Relaxed surfaces of HgSn11Se22 (P-1)

Miller indices refer to the conventional cell with roughly a = 10.2 Å, b = 13.9 Å, c = 9.2 Å, alpha = 47.4°, beta = 76.7°, gamma = 87.0°. A slab's termination, or an adsorbate's site, needn't be the most stable one. Unless it was free, the lattice is the bulk crystal's, which may come from another functional.

A (001) slab (4 Hg, 88 Se and 44 Sn atoms), relaxed in r2SCAN+rVV10:
136
Lattice="13.818 0 0 -0.9771 20.3642 0 0 0 27.3302" pbc="T T F"
Hg 13.63 0.091 6.062
Se 3.979 6.786 8.748
Se 5.109 10.604 8.745
Se 5.6 0.421 8.75
Se 2.911 3.124 8.817
Se 6.69 4.075 8.803
Se 7.857 7.74 8.757
Se 2.425 13.311 8.814
Se 6.202 14.259 8.803
Se 3.491 16.969 8.754
Se 7.37 17.922 8.765
Se 9.367 1.279 8.867
Se 13.049 2.194 8.906
Se 10.463 4.954 8.871
Se 0.289 5.863 8.871
Se 11.541 8.664 8.877
Se 1.381 9.596 8.869
Se 8.872 11.462 8.861
Se 12.565 12.36 8.908
Se 9.974 15.136 8.871
Se -0.198 16.049 8.874
Se 11.041 18.836 8.875
Se 0.911 19.77 8.868
Sn 5.65 8.374 10.165
Sn 5.162 18.555 10.172
Sn 4.523 4.654 10.343
Sn 4.035 14.836 10.346
Sn 3.49 1.006 10.377
Sn 7.202 1.936 10.359
Sn 8.34 5.592 10.372
Sn 1.887 7.4 10.386
Sn 9.416 9.278 10.39
Sn 2.997 11.188 10.368
Sn 6.711 12.119 10.357
Sn 7.852 15.772 10.375
Sn 1.402 17.578 10.397
Sn 8.926 19.459 10.402
Sn 13.591 0.031 10.474
Sn 10.937 2.807 10.495
Sn 0.82 3.724 10.481
Sn 12.022 6.509 10.482
Sn 13.102 10.214 10.492
Sn 10.448 12.985 10.486
Sn 0.332 13.904 10.474
Sn 11.533 16.688 10.488
Se 6.16 6.205 11.892
Se 3.526 8.987 11.91
Se 7.239 9.919 11.904
Se 4.601 12.703 11.949
Se 5.674 16.381 11.898
Se 3.042 19.169 11.922
Se 6.752 20.104 11.913
Se 11.45 0.631 12.041
Se 1.391 1.566 12.028
Se 5.091 2.525 11.952
Se 8.776 3.441 11.999
Se 2.466 5.285 11.989
Se 9.868 7.137 12.004
Se -0.178 8.046 12.041
Se 10.951 10.815 12.044
Se 0.909 11.756 12.032
Se 8.288 13.618 11.996
Se 1.976 15.463 11.992
Se 9.377 17.313 12.012
Se -0.669 18.235 12.037
Se 12.532 4.36 12.071
Se 12.046 14.533 12.066
Hg 5.632 8.371 13.664
Hg 5.149 18.542 13.666
Se 9.292 1.264 15.341
Se 13.044 2.189 15.259
Se 2.982 3.108 15.331
Se 10.367 4.983 15.302
Se 0.309 5.918 15.29
Se 11.45 8.678 15.293
Se 1.405 9.6 15.318
Se 8.805 11.45 15.338
Se 12.553 12.381 15.264
Se 2.493 13.295 15.334
Se 9.872 15.157 15.298
Se -0.17 16.098 15.287
Se 10.959 18.868 15.289
Se 0.913 19.776 15.326
Se 5.598 0.343 15.438
Se 6.667 4.023 15.378
Se 4.029 6.809 15.417
Se 7.739 7.744 15.408
Se 5.107 10.532 15.432
Se 6.18 14.21 15.381
Se 3.543 16.994 15.426
Se 7.255 17.926 15.42
Sn 13.555 0.04 16.848
Sn 10.938 2.825 16.849
Sn 0.822 3.742 16.836
Sn 13.067 10.225 16.842
Sn 0.333 13.928 16.844
Sn 11.497 16.699 16.838
Sn 11.986 6.518 16.857
Sn 1.855 7.454 16.929
Sn 9.379 9.335 16.933
Sn 10.45 13.009 16.857
Sn 1.365 17.635 16.94
Sn 8.894 19.514 16.944
Sn 3.418 0.956 16.958
Sn 7.236 1.895 16.988
Sn 4.556 4.613 16.971
Sn 8.269 5.543 16.954
Sn 2.929 11.141 16.955
Sn 6.746 12.077 16.985
Sn 4.071 14.794 16.974
Sn 7.785 15.725 16.962
Sn 5.619 8.358 17.158
Sn 5.132 18.539 17.166
Se 12.527 4.355 18.425
Se 12.035 14.553 18.422
Se 11.469 0.685 18.459
Se 1.295 1.595 18.459
Se 5.068 2.474 18.527
Se 8.847 3.425 18.513
Se 2.391 5.27 18.464
Se 9.87 7.143 18.462
Se -0.26 8.078 18.455
Se 10.979 10.864 18.457
Se 0.807 11.777 18.459
Se 4.579 12.654 18.527
Se 8.356 13.602 18.516
Se 1.909 15.451 18.47
Se 9.4 17.317 18.461
Se -0.76 18.249 18.453
Se 6.158 6.128 18.58
Se 3.411 8.991 18.566
Se 7.29 9.945 18.577
Se 5.672 16.31 18.586
Se 2.925 19.174 18.573
Se 6.802 20.128 18.582
Hg 11.947 6.458 21.268

A (100) slab (2 Hg, 44 Se and 22 Sn atoms), relaxed in r2SCAN+rVV10 with the first 37 atoms held:
68
Lattice="9.1309 0 0 -0.1358 10.2501 0 0 0 35.0339" pbc="T T F"
Se 8.895 3.195 12.52
Sn 2.252 7.97 12.658
Se 5.063 2.729 12.796
Se 6.592 6.238 13.388
Sn 0.029 0.668 13.551
Se 2.79 5.541 13.661
Se 4.134 9.116 14.287
Sn 7.031 3.739 14.397
Se 0.332 8.419 14.56
Se 1.997 1.678 15.152
Sn 4.672 6.687 15.29
Se 7.296 1.212 15.428
Se 8.97 4.707 16.021
Sn 2.211 9.439 16.198
Se 5.139 4.202 16.285
Se 6.558 7.747 16.949
Sn 0.124 2.152 17.009
Se 2.765 6.985 17.212
Se 4.249 0.243 17.853
Sn 7.142 5.302 17.925
Se 0.301 9.894 18.085
Se 2.001 3.187 18.757
Hg 4.707 2.938 18.878
Sn 4.639 8.063 18.878
Se 7.412 2.689 19
Se 8.977 6.232 19.672
Sn 2.271 0.574 19.832
Se 5.164 5.633 19.904
Se 6.513 9.141 20.545
Sn 0.159 3.724 20.748
Se 2.72 8.379 20.808
Se 4.275 1.674 21.472
Sn 7.067 6.687 21.559
Se 0.444 1.169 21.736
Se 2.118 4.664 22.329
Sn 4.606 9.439 22.467
Se 7.416 4.198 22.605
Se 3.367 5.788 6.995
Se 4.631 1.636 7.601
Se 1.241 8.681 7.931
Hg 2.181 1.365 8.051
Sn 4.449 4.004 8.413
Se 8.873 1.531 8.654
Sn 2.287 6.667 9.204
Se 6.457 4.941 9.704
Sn 0.062 9.574 10.071
Se 2.667 4.114 10.28
Se 4.17 7.66 10.736
Sn 6.964 2.209 10.801
Se 0.326 6.964 11.016
Se 2.041 0.242 11.676
Sn 4.709 5.173 11.8
Se 7.243 9.789 11.851
Sn 2.38 2.158 23.282
Se 8.879 7.714 23.337
Se 5.003 6.971 23.402
Se 6.69 0.222 24.065
Sn 0.209 5.256 24.398
Se 2.69 9.936 24.424
Se 4.568 3.138 24.636
Sn 6.758 7.909 25.114
Se 0.638 2.659 25.297
Sn 4.76 0.672 25.9
Se 2.19 6.067 26.11
Se 7.468 5.687 26.187
Sn 2.79 3.665 26.413
Se 5.568 8.895 27.202
Se 3.697 1.912 28.001

A (001) slab (2 Hg, 44 Se and 22 Sn atoms), relaxed in r2SCAN+rVV10 with the first 23 atoms held:
68
Lattice="10.1938 0 0 0.6622 13.8021 0 0 0 25.7721" pbc="T T F"
Sn 2.122 6.149 10.142
Sn 5.769 4.888 10.284
Sn 8.638 7.405 10.276
Sn 5.029 8.697 10.305
Sn 2.971 2.351 10.421
Sn 9.331 3.679 10.384
Sn 1.385 9.916 10.403
Sn 6.533 1.141 10.521
Sn 7.935 11.135 10.5
Sn 4.326 12.426 10.529
Sn 10.842 13.683 10.663
Se 4.322 6.571 11.844
Se 1.403 4.062 11.925
Se 7.909 5.356 11.914
Se 0.628 7.795 11.872
Se 5.079 2.867 12.005
Se 7.196 9.005 11.954
Se 3.577 10.268 11.992
Se 2.224 0.314 12.107
Se 8.684 1.62 12.096
Se 10.12 11.508 12.087
Se 6.484 12.827 12.092
Hg 2.108 6.029 13.665
Hg 10.795 13.77 6.13
Se 3.62 4.391 8.729
Se 10.065 5.706 8.713
Se 6.47 6.995 8.725
Se 2.842 8.321 8.723
Se 7.226 3.164 8.81
Se 9.393 9.548 8.826
Se 4.388 0.678 8.901
Se 5.776 10.816 8.86
Se 0.702 1.948 8.976
Se 2.111 12.07 8.966
Se 8.69 13.268 8.998
Se 4.295 0.621 15.302
Se 0.666 1.875 15.346
Se 9.353 9.349 15.336
Se 5.711 10.601 15.285
Se 2.054 11.869 15.285
Se 8.614 13.151 15.278
Se 7.217 3.139 15.357
Se 3.576 4.356 15.442
Se 10.1 5.612 15.449
Se 6.483 6.851 15.379
Se 2.809 8.098 15.392
Sn 4.247 12.293 16.834
Sn 6.48 1.01 16.867
Sn 5.044 8.535 16.939
Sn 1.303 9.827 16.924
Sn 7.879 11.07 16.853
Sn 10.791 13.551 16.86
Sn 2.83 2.218 16.96
Sn 9.387 3.472 16.98
Sn 5.793 4.782 16.989
Sn 8.635 7.324 16.987
Sn 2.1 6.022 17.166
Se 3.523 10.217 18.439
Se 6.412 12.718 18.428
Se 2.113 0.117 18.462
Se 8.653 1.377 18.481
Se 5.036 2.658 18.493
Se 7.954 5.198 18.543
Se 7.181 9.007 18.509
Se 10.047 11.489 18.457
Se 1.366 3.855 18.587
Se 4.354 6.465 18.581
Se 0.598 7.773 18.576

A (143) slab (4 Hg, 88 Se and 44 Sn atoms), relaxed in r2SCAN+rVV10 with the first 45 atoms held:
136
Lattice="15.4426 0 0 6.2965 20.4226 0 0 0 26.679" pbc="T T F"
Sn 10.839 12.218 11.818
Sn 14.282 13.963 11.754
Sn 17.631 15.941 11.811
Sn 5.887 1.243 11.902
Sn 3.93 8.556 11.889
Sn 7.503 10.476 11.879
Sn 5.546 17.789 11.866
Sn 8.865 19.727 11.884
Sn 9.245 3.091 11.957
Sn 12.593 5.069 12.014
Sn 16.036 6.815 11.95
Se 1.818 4.597 13
Se 5.201 6.36 12.962
Se 8.678 8.248 12.975
Se 12.032 10.078 13.024
Se 10.419 0.907 13.08
Se 13.855 2.77 13.096
Se 15.434 11.917 13.082
Se 18.77 13.853 13.115
Se 6.675 15.721 13.148
Se 13.371 19.552 13.13
Se 9.982 17.638 13.156
Hg 12.744 16.711 13.339
Se 12.118 13.869 13.549
Se 15.506 15.783 13.522
Se 18.814 17.7 13.531
Se 3.758 1.081 13.597
Se 5.338 10.229 13.583
Se 8.773 12.092 13.599
Se 6.719 19.568 13.564
Se 7.16 2.92 13.654
Se 10.514 4.751 13.704
Se 13.991 6.638 13.717
Se 17.374 8.402 13.679
Sn 3.156 6.184 14.729
Sn 6.599 7.93 14.665
Sn 9.947 9.907 14.722
Sn 11.689 2.522 14.8
Sn 15.262 4.443 14.79
Sn 13.305 11.756 14.777
Sn 16.624 13.694 14.795
Sn 19.943 15.632 14.813
Sn 8.353 0.781 14.861
Sn 7.858 17.48 14.868
Sn 11.206 19.458 14.925
Se 17.172 17.021 7.085
Se 2.002 0.455 7.224
Se 6.708 11.66 7.223
Se 10.068 13.599 7.229
Se 20.444 18.951 7.168
Se 5.345 2.307 7.253
Se 8.708 4.235 7.275
Se 12.046 6.101 7.311
Se 15.348 8.047 7.268
Se 3.432 9.659 7.252
Se 13.401 15.666 7.414
Hg 14.092 2.333 8.347
Hg 5.399 6.123 8.266
Sn 15.452 16.297 8.828
Sn 18.726 18.109 8.878
Sn 6.498 20.13 8.949
Sn 3.592 1.49 8.967
Sn 6.87 3.516 8.983
Sn 10.288 5.265 9.034
Sn 13.668 7.151 9.041
Sn 17.059 8.96 8.977
Sn 5.038 10.744 8.988
Sn 8.359 12.65 8.96
Sn 11.685 14.485 9.039
Se 12.913 12.37 10.007
Se 16.408 14.185 10.04
Se 9.556 10.57 10.072
Se 19.769 16.039 10.13
Se 7.645 18.015 10.144
Se 8.012 1.418 10.201
Se 2.685 6.862 10.171
Se 6.174 8.724 10.189
Se 11.015 19.872 10.206
Se 11.416 3.255 10.285
Se 14.759 5.099 10.259
Se 16.413 18.054 10.55
Se 1.4 1.437 10.718
Se 4.687 3.335 10.72
Se 11.468 7.139 10.749
Se 18.282 10.737 10.689
Se 6.268 12.592 10.715
Se 19.744 19.9 10.669
Se 8.112 5.247 10.76
Se 14.899 8.949 10.757
Se 9.62 14.405 10.761
Se 13.041 16.245 10.804
Se 12.925 0.396 15.944
Se 0.921 2.247 15.92
Se 4.312 4.047 15.899
Se 7.733 5.859 15.932
Se 11.102 7.774 15.926
Se 12.445 17.177 15.875
Se 15.869 19.014 15.914
Se 14.476 9.655 15.95
Se 17.794 11.555 15.957
Se 5.741 13.523 16.016
Se 9.073 15.374 16.15
Se 4.438 7.895 16.418
Se 7.785 9.745 16.398
Se 13.061 4.261 16.508
Se 16.508 6.1 16.526
Se 11.153 11.632 16.472
Se 14.471 13.53 16.484
Se 17.84 15.401 16.537
Se 5.713 17.386 16.547
Se 9.641 2.422 16.608
Se 9.076 19.244 16.637
Se 6.28 0.628 16.672
Sn 5.53 5.841 17.638
Sn 8.91 7.726 17.645
Sn 13.802 18.932 17.636
Sn 10.838 0.337 17.717
Sn 14.185 2.21 17.663
Sn 2.158 3.984 17.669
Sn 12.264 9.57 17.676
Sn 15.609 11.479 17.7
Sn 18.985 13.287 17.732
Sn 6.75 15.32 17.81
Sn 10.014 17.14 17.871
Hg 5.097 10.661 18.331
Se 12.078 17.758 19.264
Se 12.496 1.321 19.438
Se 15.874 3.131 19.408
Se 3.857 4.925 19.392
Se 7.141 6.917 19.366
Se 10.535 8.698 19.405
Se 13.898 10.56 19.423
Se 15.416 19.815 19.446
Se 17.181 12.532 19.452
Se 5.032 14.469 19.516
Se 8.288 16.425 19.608

A (010) slab (4 Hg, 88 Se and 44 Sn atoms), relaxed in r2SCAN+rVV10:
136
Lattice="10.1938 0 0 -4.216 17.7685 0 0 0 34.5541" pbc="T T F"
Se 8.821 4.378 6.526
Se 6.406 14.502 6.774
Se 5.527 2.256 7.895
Se 0.59 4.25 7.906
Se 3.703 11.126 7.898
Sn 6.96 4.402 8.239
Hg -3.072 16.319 8.348
Sn 4.796 13.426 8.352
Se 5.089 6.036 8.493
Se 2.632 14.691 8.544
Se 2.129 0.889 8.634
Se 0.123 10.064 8.817
Sn 3.549 3.873 8.949
Sn 1.461 12.41 9.092
Se -0.848 13.614 9.115
Se 8.58 0.184 9.377
Sn -0.058 2.291 9.519
Se 6.718 9.261 9.513
Sn -1.996 11.452 9.889
Se 2.992 8.166 10.444
Se 0.783 17.006 10.432
Sn 6.399 1.564 10.461
Se 8.032 3.821 10.495
Sn 4.464 10.464 10.518
Se 5.913 12.857 10.617
Sn 2.869 0.632 11.294
Se -0.623 7.248 11.314
Se -2.826 16.109 11.287
Se 4.303 2.968 11.4
Sn 0.836 9.509 11.388
Se 2.282 11.851 11.5
Se 0.694 2.107 12.005
Sn 5.154 17.474 12.112
Se 5.907 6.298 12.207
Sn 7.364 8.599 12.174
Se 3.701 15.191 12.197
Se -1.322 10.934 12.334
Se 7.245 1.131 12.984
Sn 3.723 7.705 13.035
Sn 1.534 16.606 13.035
Se 5.209 10.001 13.06
Se 2.251 5.417 13.15
Se 0.085 14.315 13.174
Se 3.581 0.283 13.861
Se 1.57 9.127 13.928
Sn 0.096 6.822 13.959
Sn -2.051 15.72 14.029
Se 8.856 4.519 14.128
Se 6.721 13.415 14.153
Se 8.117 8.268 14.744
Se 5.97 17.227 14.672
Sn 6.631 5.892 14.806
Sn 4.48 14.797 14.796
Se 5.136 3.655 15.102
Se 3.005 12.551 15.091
Se 4.425 7.419 15.629
Se 2.264 16.34 15.625
Sn 2.978 5.131 15.81
Sn 0.852 14.032 15.82
Se 1.528 2.872 16.076
Se -0.587 11.768 16.085
Se 0.842 6.647 16.57
Se -1.294 15.551 16.605
Sn -0.578 4.384 16.774
Sn -2.709 13.27 16.799
Se 8.03 2.131 17.009
Se 5.945 10.98 17.012
Hg 4.549 17.308 17.234
Hg 6.623 8.379 17.32
Se 7.358 5.788 17.545
Se 5.227 14.707 17.542
Sn 5.772 3.535 17.78
Sn 3.688 12.418 17.755
Se 2.272 10.137 17.949
Se 4.353 1.272 17.984
Se 3.666 5.047 18.478
Se 1.565 13.92 18.469
Sn 2.217 2.788 18.744
Sn 0.126 11.655 18.734
Se 0.77 0.501 18.925
Se -1.286 9.348 18.929
Se 0.058 4.264 19.452
Se -2.027 13.136 19.464
Sn 8.757 2.027 19.748
Sn 6.692 10.89 19.758
Se 3.056 17.42 19.81
Se 5.203 8.461 19.882
Se 6.532 3.4 20.426
Se 4.451 12.273 20.401
Sn 3.029 9.967 20.525
Sn 5.098 1.097 20.595
Se -0.591 16.561 20.626
Se 1.613 7.636 20.693
Se 2.943 2.502 21.404
Se 0.893 11.373 21.38
Sn 1.471 0.214 21.519
Sn -0.556 9.082 21.519
Se 5.963 15.686 21.494
Se 8.143 6.788 21.57
Se 2.3 14.754 22.22
Se 9.481 1.621 22.347
Sn 6.018 8.214 22.442
Se 7.471 10.497 22.357
Sn 3.808 17.089 22.38
Se 4.5 5.812 22.549
Se -1.303 13.837 23.054
Se 5.817 0.671 23.24
Se 0.891 4.951 23.154
Sn 0.142 16.179 23.167
Sn 2.325 7.287 23.26
Se 3.804 9.579 23.267
Se 5.259 12.83 23.937
Sn -3.485 15.224 24.036
Se 7.356 4.098 24.059
Sn -1.205 6.355 24.093
Se 0.195 8.681 24.122
Se -2.014 17.522 24.11
Sn 2.974 14.236 24.665
Sn 5.253 5.628 25.035
Se 4.454 16.427 25.041
Se 6.808 7.735 25.177
Se 1.826 12.074 25.44
Sn -0.483 13.277 25.463
Sn 1.645 4.046 25.605
Se 0.855 15.624 25.737
Se 3.065 7.03 25.92
Se -1.654 10.996 26.01
Se 0.106 1.883 26.061
Hg 4.05 9.369 26.206
Sn 6.376 12.262 26.202
Sn 8.428 3.517 26.315
Se 4.604 3.669 26.648
Se -0.333 5.663 26.659
Se -2.725 14.562 26.656
Se 4.766 11.186 27.78
Se 6.567 3.541 28.028

A (131) slab (3 Hg, 66 Se and 33 Sn atoms), relaxed in r2SCAN+rVV10:
102
Lattice="12.0129 0 0 -3.0399 18.7911 0 0 0 26.7341" pbc="T T F"
Se 0.128 3.388 7.121
Sn 2.921 8.613 7.512
Se 8.789 11.116 7.5
Se 9.507 13.317 7.46
Se 2.731 1.112 7.729
Sn 6.156 6.027 7.817
Se 0.228 8.179 7.842
Sn 9.094 3.635 8.039
Hg 0.336 5.675 8.035
Se 3.453 5.991 8.088
Se 5.689 15.411 8.486
Se 2.893 17.931 8.501
Se 6.288 3.439 8.59
Sn 0.38 1.366 8.799
Se 9.651 1.094 8.863
Sn 0.366 17.854 9.107
Se -2.542 17.528 9.348
Se 0.574 15.221 9.535
Sn 3.306 15.605 9.531
Se 8.999 13.881 9.682
Se 0.112 11.449 9.793
Sn 6.281 13.416 9.982
Sn 9.547 11.117 10.118
Se 3.58 12.928 10.129
Se 3.191 9.204 10.152
Se 6.311 6.875 10.412
Se 6.747 10.834 10.38
Sn 0.483 8.959 10.462
Se 9.413 4.487 10.66
Sn 3.615 6.607 10.744
Se 9.815 8.495 10.723
Se 0.923 6.272 11.039
Sn 6.696 4.273 11.071
Se 0.498 2.149 11.274
Sn 9.788 1.929 11.449
Se 3.999 3.997 11.413
Se 0.32 18.589 11.625
Se 7.096 1.648 11.773
Sn -2.371 18.192 11.922
Se 3.478 16.166 12.094
Se 6.996 18.104 12.234
Sn 0.622 15.775 12.296
Se 6.46 14.042 12.504
Se -2.068 15.606 12.669
Se 9.594 11.757 12.785
Sn 3.738 13.522 12.761
Sn 6.934 11.38 13.029
Se 0.694 9.495 13.116
Se 1.057 13.218 13.077
Se 3.787 7.311 13.357
Sn 10.018 9.143 13.367
Se 4.236 10.975 13.377
Hg 2.491 18.539 13.367
Se 7.329 8.791 13.618
Se 6.966 5.068 13.657
Sn 1.089 6.906 13.705
Se 10.441 6.529 13.949
Sn 4.285 4.764 13.973
Se 10.091 2.68 14.065
Se 1.562 4.244 14.23
Sn 7.401 2.511 14.438
Se 1.027 0.182 14.5
Se 4.545 2.12 14.64
Sn 10.394 0.094 14.812
Se 0.927 16.638 14.961
Se 4.663 18.488 15.109
Se 4.024 14.289 15.321
Sn -1.766 16.357 15.285
Se 7.525 16.138 15.461
Se 7.1 12.014 15.695
Sn 1.327 14.013 15.663
Se 10.221 9.791 16.011
Sn 4.407 11.679 15.99
Se -1.391 13.799 16.074
Sn 7.54 9.327 16.272
Se 1.711 11.411 16.322
Se 1.276 7.452 16.354
Se 4.443 5.358 16.605
Sn 10.489 7.17 16.616
Se 4.832 9.082 16.582
Sn 1.741 4.87 16.752
Se 7.911 6.837 16.941
Se 11.037 4.405 17.052
Sn 4.717 2.682 17.203
Se 7.449 3.065 17.199
Se 10.565 0.758 17.386
Sn 7.657 0.432 17.627
Sn 7.643 16.92 17.935
Se -1.629 17.192 17.872
Se 1.735 14.847 18.144
Se 5.13 0.355 18.233
Se 2.334 2.875 18.249
Se 4.57 12.295 18.646
Hg 7.687 12.611 18.699
Sn -1.071 14.651 18.695
Se 7.795 10.107 18.892
Sn 1.866 12.26 18.917
Se 5.292 17.174 19.005
Se -0.766 7.17 19.234
Sn 5.102 9.673 19.222
Se 10.529 4.969 19.274
Se 7.895 14.898 19.613

A (1-10) slab (2 Hg, 44 Se and 22 Sn atoms), relaxed in r2SCAN+rVV10 with the first 33 atoms held:
68
Lattice="9.1309 0 0 -2.4892 13.1653 0 0 0 31.2631" pbc="T T F"
Se 0.457 1.034 12.128
Se 4.27 1.606 12.42
Sn 6.635 6.333 12.492
Se 0.22 11.229 12.86
Se 4.053 11.746 13.024
Sn -0.068 3.418 13.255
Se 2.453 8.256 13.486
Se 6.286 8.773 13.65
Sn 2.36 0.503 14.018
Se 4.725 5.231 14.09
Se -0.593 5.803 14.382
Sn 2.189 10.71 14.681
Se 7.144 2.191 14.777
Se 1.806 2.896 15.17
Sn 4.412 7.706 15.241
Se -2.052 12.46 15.533
Sn 6.56 4.55 15.948
Se 1.75 13.129 15.87
Se 0.297 9.612 16.285
Se 4.127 10.146 16.486
Sn -0.101 1.663 16.674
Se 2.57 6.581 16.969
Hg -0.136 6.837 17.074
Se 6.29 7.093 17.178
Sn -0.17 12.011 17.473
Se 4.732 3.528 17.661
Se -0.568 4.061 17.862
Sn 2.3 9.123 18.199
Se 7.11 0.545 18.277
Se 1.781 1.213 18.614
Sn 4.447 5.968 18.906
Se 7.053 10.778 18.977
Se 1.715 11.482 19.37
Se 5.763 8.985 7.034
Se 7.748 5.898 7.817
Se 4.498 13.106 7.966
Hg 0.292 0.24 8.474
Se 1.125 3.165 8.551
Sn 4.691 10.678 8.577
Se 2.742 0.051 9.035
Sn 6.767 7.858 9.151
Se 2.652 9.657 9.768
Sn -0.08 5.043 9.887
Se 6.44 10.392 10.438
Se 4.801 6.885 10.618
Sn 2.312 2.152 10.653
Se -0.454 7.505 11.006
Sn 2.064 12.293 11.116
Se 7.175 3.894 11.321
Se 1.872 4.623 11.791
Sn 4.349 9.343 11.872
Sn 6.666 2.938 19.381
Se 0.308 7.899 19.712
Se 4.151 8.467 20.101
Sn 6.518 13.087 20.287
Se 2.442 4.926 20.464
Se 6.357 5.341 20.729
Se 4.56 1.924 20.788
Sn -0.091 10.369 20.883
Se 8.5 2.425 21.349
Sn 2.308 7.38 21.633
Se 4.543 12.105 21.957
Se -0.798 12.513 22.099
Sn 4.439 4.322 22.217
Sn 6.417 1.299 22.462
Se 1.064 9.227 22.937
Se 3.621 6.32 23.633
Se 5.528 2.931 24.194

A (010) slab (2 Hg, 44 Se and 22 Sn atoms), relaxed in r2SCAN+rVV10 with the first 37 atoms held:
68
Lattice="9.1309 0 0 2.3534 9.9185 0 0 0 34.3176" pbc="T T F"
Se 4.431 9.449 11.653
Se 9.769 9.596 12.446
Se 4.476 5.686 12.499
Sn 2.557 7.641 12.472
Sn 2.59 3.889 13.302
Se 9.814 5.833 13.292
Se 4.51 1.941 13.464
Sn 2.631 0.17 14.23
Se 0.708 2.108 14.194
Se 6.895 8.155 14.4
Se 3.082 8.295 15.028
Sn 5.06 6.29 15.062
Se 6.888 4.318 15.368
Se 3.057 4.504 15.907
Sn 4.949 2.568 16.085
Se 6.814 0.632 16.345
Se 2.981 0.835 16.847
Sn 7.208 8.848 17.041
Se 9.05 6.799 17.277
Hg 2.625 6.882 17.541
Se 5.33 6.965 17.805
Sn 7.173 4.916 18.041
Se 9.046 3.011 18.235
Se 5.214 3.214 18.737
Sn 7.078 1.277 18.997
Se 11.324 9.26 19.175
Se 7.493 9.446 19.714
Sn 9.32 7.475 20.02
Se 2.167 5.469 20.054
Se 7.486 5.609 20.681
Se 2.188 1.738 20.888
Sn 9.396 3.676 20.852
Se 7.517 1.905 21.618
Se 4.567 7.931 21.79
Sn 2.66 9.876 21.78
Sn 2.693 6.123 22.609
Se 9.905 8.078 22.583
Se 5.432 8.098 7.001
Se 9.566 8.143 7.06
Hg 2.927 7.917 7.184
Se 8.308 4.631 8.103
Sn 6.3 6.295 8.53
Se 4.632 4.476 8.922
Se 8.82 1.017 9.065
Se 5.063 0.825 9.301
Sn 6.652 2.807 9.302
Sn 9.361 9.016 9.559
Se 2.039 6.975 9.968
Se 1.951 3.256 10.747
Sn 9.203 5.219 10.749
Se 7.409 7.283 10.663
Sn 9.267 1.435 11.663
Se 7.366 3.468 11.724
Se 4.581 4.127 22.457
Se 4.643 0.404 23.338
Sn 2.718 2.343 23.448
Se 9.976 4.312 23.446
Se 0.884 0.562 24.336
Se 7.06 6.609 24.405
Sn 5.169 8.529 24.368
Sn 5.265 4.684 24.9
Se 3.39 6.645 25.221
Se 7.044 3.017 25.704
Sn 5.36 1.02 25.779
Se 3.412 2.965 25.971
Se 9.485 9.21 26.413
Se 5.788 9.291 26.869
Sn 7.72 7.352 27.035
